Relaxed structures from a DFT study of BCl3 adsorbed on amorphous Si3N4 with 4.3 NH2 and 4.3 NH per nm²

They can include metastable forms and reference structures, such as a clean host or a free molecule. Learned potentials proposed many of the starting structures, and made any amorphous part.

A slab (BCl3H28N46Si31), relaxed in r2SCAN+rVV10 with the first 39 atoms held:
109
Lattice="10.7284 0 0 0.5929 10.8538 0 0 0 30" pbc="T T F"
H 2.188 4.547 5
H 5.754 2.33 5.18
H 10.494 4.261 5.169
H 3.997 7.335 5.398
H 6.981 8.052 5.417
H 3.483 2.948 5.589
H 6.258 10.457 5.727
H 5.228 4.859 5.786
Si 1.007 4.577 5.898
H 1.956 8.568 6.009
H 10.335 1.802 6.179
N 3.734 6.919 6.282
Si 5.192 1.868 6.478
N 3.711 2.662 6.536
N 8.811 6.255 6.483
H 2.967 10.382 6.474
N 5.474 0.144 6.553
H 8.732 0.884 6.606
H 11.187 8.916 6.608
N 0.959 6.191 6.706
Si 7.428 7.49 6.714
N 8.138 0.096 6.828
Si 4.791 5.75 6.882
Si 2.231 7.385 6.867
N 10.335 8.554 7.019
N 1.193 3.546 7.276
Si 10.277 6.88 7.401
N 3.258 10.443 7.433
Si 10.619 2.415 7.501
N 6.178 6.616 7.522
Si 6.697 0.455 7.707
N 6.376 2.136 7.84
Si 2.889 3.427 7.774
Si 9.291 9.658 7.783
Si 8.696 4.95 7.914
N 7.897 8.588 7.904
N 9.094 3.269 7.985
N 3.942 4.813 8.137
N 2.371 7.853 8.543
Si 2.255 0.791 8.621
N 0.534 1.136 8.566
Si 3.487 9.261 8.628
Si 7.494 3.032 8.845
N 9.801 5.946 8.782
N 7.272 4.744 8.887
N 3.076 2.255 8.992
N 4.98 8.632 8.998
Si 6.639 8.923 9.039
Si 6.427 6.204 9.22
N 7.106 10.535 9.341
N 9.654 10.509 9.324
Si 3.934 5.088 9.822
N 3.401 10.548 9.821
Si 10.515 0.297 9.92
Si 1.976 7.051 10.078
N 7.02 7.604 10.114
N 5.012 6.285 10.247
N 2.313 5.34 10.279
Si 10.025 5.747 10.448
N 7.782 2.474 10.468
Si 8.418 10.338 10.515
Si 3.655 2.455 10.615
N 4.657 3.783 10.58
Si 4.717 7.947 10.616
N 11.101 7.078 10.658
N 0.931 9.72 10.703
N 10.523 4.138 10.89
N 3.029 7.988 11.127
N 4.726 1.267 11.24
N 10.492 1.386 11.278
Si 9.421 2.783 11.313
Si 10.606 8.546 11.347
Si 4.362 10.71 11.283
Si 1.458 4.29 11.415
N 8.956 8.861 11.368
Si 6.44 1.773 11.549
H 5.117 3.992 11.464
N 8.709 6.029 11.5
N 2.239 2.729 11.575
Si 7.903 7.515 11.569
N 5.231 9.278 11.608
Si 2.173 9.36 11.821
N 7.344 0.369 11.886
Si 1.276 1.448 12.255
H 8.669 5.401 12.297
N 2.906 10.833 12.333
H 5.798 9.137 12.441
N 6.177 2.884 12.824
H 8.027 10.757 12.777
N 1.47 5.191 12.896
N 0.928 8.48 12.881
N 8.993 3.151 12.953
H 1.221 7.493 12.961
N 7.046 7.682 13.053
H 6.941 3.43 13.197
H 2.383 5.343 13.308
H 6.405 6.944 13.319
H 8.545 2.367 13.419
H 5.453 2.684 13.495
H 9.859 3.285 13.473
H 0.83 4.923 13.633
N 0.872 2.01 13.826
H 7.665 7.868 13.838
B 11.164 8.838 14.308
Cl 10.116 10.388 14.278
H 0.331 1.367 14.394
H 1.686 2.3 14.354
Cl 10.072 7.415 14.871
Cl 1.877 9.041 15.429

A slab (BCl3H28N46Si31), relaxed in r2SCAN+rVV10 with the first 39 atoms held:
109
Lattice="10.7284 0 0 0.5929 10.8538 0 0 0 30" pbc="T T F"
H 2.188 4.547 5
H 5.754 2.33 5.18
H 10.494 4.261 5.169
H 3.997 7.335 5.398
H 6.981 8.052 5.417
H 3.483 2.948 5.589
H 6.258 10.457 5.727
H 5.228 4.859 5.786
Si 1.007 4.577 5.898
H 1.956 8.568 6.009
H 10.335 1.802 6.179
N 3.734 6.919 6.282
Si 5.192 1.868 6.478
N 3.711 2.662 6.536
N 8.811 6.255 6.483
H 2.967 10.382 6.474
N 5.474 0.144 6.553
H 8.732 0.884 6.606
H 11.187 8.916 6.608
N 0.959 6.191 6.706
Si 7.428 7.49 6.714
N 8.138 0.096 6.828
Si 4.791 5.75 6.882
Si 2.231 7.385 6.867
N 10.335 8.554 7.019
N 1.193 3.546 7.276
Si 10.277 6.88 7.401
N 3.258 10.443 7.433
Si 10.619 2.415 7.501
N 6.178 6.616 7.522
Si 6.697 0.455 7.707
N 6.376 2.136 7.84
Si 2.889 3.427 7.774
Si 9.291 9.658 7.783
Si 8.696 4.95 7.914
N 7.897 8.588 7.904
N 9.094 3.269 7.985
N 3.942 4.813 8.137
N 2.371 7.853 8.543
Si 2.276 0.801 8.612
N 0.554 1.145 8.552
Si 3.485 9.261 8.637
Si 7.492 3.04 8.829
N 9.797 5.958 8.793
N 7.27 4.744 8.883
N 3.085 2.271 9.005
N 4.982 8.648 9.024
Si 6.64 8.916 9.047
Si 6.416 6.205 9.217
N 7.106 10.535 9.336
N 9.65 10.556 9.296
Si 3.911 5.095 9.818
N 3.427 10.569 9.807
Si 10.543 0.261 9.877
Si 1.961 7.066 10.111
N 7.026 7.59 10.11
N 4.988 6.295 10.194
N 2.287 5.337 10.286
N 7.798 2.498 10.469
Si 10.002 5.768 10.46
Si 8.432 10.352 10.491
Si 3.66 2.462 10.631
N 4.647 3.806 10.623
Si 4.706 7.936 10.638
N 0.971 9.677 10.588
N 11.1 7.054 10.769
N 10.488 4.136 10.887
N 3.03 7.997 11.141
N 4.739 1.269 11.238
N 10.509 1.361 11.246
Si 9.449 2.745 11.215
N 8.963 8.886 11.316
Si 4.38 10.701 11.26
Si 1.439 4.273 11.423
Si 10.631 8.591 11.41
Si 6.441 1.786 11.54
H 4.997 4.117 11.525
N 8.668 6.029 11.507
N 2.232 2.723 11.596
Si 7.905 7.549 11.569
N 5.269 9.277 11.61
Si 2.139 9.363 11.834
N 7.397 0.411 11.876
Si 1.303 1.401 12.228
N 2.938 10.831 12.31
H 8.771 5.624 12.433
H 5.577 9.095 12.559
H 7.854 10.696 12.7
N 6.283 2.79 12.914
N 0.841 8.843 12.863
N 9.108 2.893 13.011
H 6.646 3.73 13.006
N 1.365 4.87 13.038
N 7.223 7.753 13.128
H 0.81 5.703 13.187
H 8.306 2.33 13.309
H 5.429 2.72 13.449
H 8.915 3.835 13.371
Cl 5.109 5.941 13.435
H 9.991 2.521 13.493
H 2.259 5.006 13.498
H 0.928 8.2 13.637
H 7.652 8.54 13.599
N 0.762 1.805 13.832
B 6.623 6.849 14.121
H 1.309 2.527 14.286
H 0.671 1.008 14.45
Cl 7.89 5.42 14.659
Cl 6.172 7.747 15.66

A slab (H28N46Si31), relaxed in r2SCAN+rVV10 with the first 39 atoms held:
105
Lattice="10.7284 0 0 0.5929 10.8538 0 0 0 26" pbc="T T F"
H 2.188 4.547 5
H 5.754 2.33 5.18
H 10.494 4.261 5.169
H 3.997 7.335 5.398
H 6.981 8.052 5.417
H 3.483 2.948 5.589
H 6.258 10.457 5.727
H 5.228 4.859 5.786
Si 1.007 4.577 5.898
H 1.956 8.568 6.009
H 10.335 1.802 6.179
N 3.734 6.919 6.282
Si 5.192 1.868 6.478
N 3.711 2.662 6.536
N 8.811 6.255 6.483
H 2.967 10.382 6.474
N 5.474 0.144 6.553
H 8.732 0.884 6.606
H 11.187 8.916 6.608
N 0.959 6.191 6.706
Si 7.428 7.49 6.714
N 8.138 0.096 6.828
Si 4.791 5.75 6.882
Si 2.231 7.385 6.867
N 10.335 8.554 7.019
N 1.193 3.546 7.276
Si 10.277 6.88 7.401
N 3.258 10.443 7.433
Si 10.619 2.415 7.501
N 6.178 6.616 7.522
Si 6.697 0.455 7.707
N 6.376 2.136 7.84
Si 2.889 3.427 7.774
Si 9.291 9.658 7.783
Si 8.696 4.95 7.914
N 7.897 8.588 7.904
N 9.094 3.269 7.985
N 3.942 4.813 8.137
N 2.371 7.853 8.543
Si 2.26 0.795 8.617
N 0.538 1.135 8.561
Si 3.486 9.261 8.628
Si 7.497 3.029 8.837
N 9.8 5.962 8.785
N 7.273 4.739 8.889
N 3.072 2.263 9.001
N 4.979 8.625 8.999
Si 6.639 8.917 9.039
Si 6.425 6.198 9.215
N 7.101 10.53 9.344
N 9.645 10.518 9.316
Si 3.917 5.097 9.823
N 3.427 10.558 9.807
Si 10.524 0.267 9.898
Si 1.961 7.069 10.098
N 7.037 7.588 10.096
N 5.013 6.282 10.248
N 2.292 5.347 10.27
Si 10.039 5.742 10.446
N 7.79 2.459 10.457
Si 8.424 10.338 10.511
Si 3.647 2.449 10.628
N 4.625 3.793 10.603
Si 4.701 7.942 10.614
N 0.965 9.683 10.614
N 10.532 4.11 10.811
N 11.107 7.057 10.752
N 3.034 7.987 11.147
N 4.74 1.27 11.244
N 10.478 1.355 11.269
Si 9.44 2.778 11.273
Si 4.38 10.704 11.261
Si 1.456 4.262 11.396
Si 10.636 8.574 11.422
N 8.957 8.863 11.376
Si 6.452 1.777 11.538
H 5.091 4.015 11.477
N 8.72 6.016 11.501
Si 7.921 7.505 11.539
N 2.218 2.695 11.595
N 5.265 9.276 11.585
Si 2.144 9.364 11.842
N 7.385 0.391 11.9
Si 1.264 1.389 12.233
H 8.611 5.338 12.246
N 2.948 10.827 12.316
H 5.759 9.113 12.456
H 7.843 10.668 12.717
N 6.205 2.884 12.821
N 9.031 3.221 12.906
N 0.859 8.804 12.876
N 1.459 4.988 12.961
H 1.716 5.96 13.039
N 7.039 7.628 13.035
H 6.965 3.443 13.18
H 6.418 6.857 13.253
H 9.863 3.557 13.385
H 8.659 2.455 13.456
H 5.436 2.751 13.456
H 0.951 8.12 13.613
H 1.802 4.441 13.734
N 0.775 1.773 13.846
H 7.635 7.79 13.838
H 10.673 1.277 14.142
H 1.503 1.581 14.525
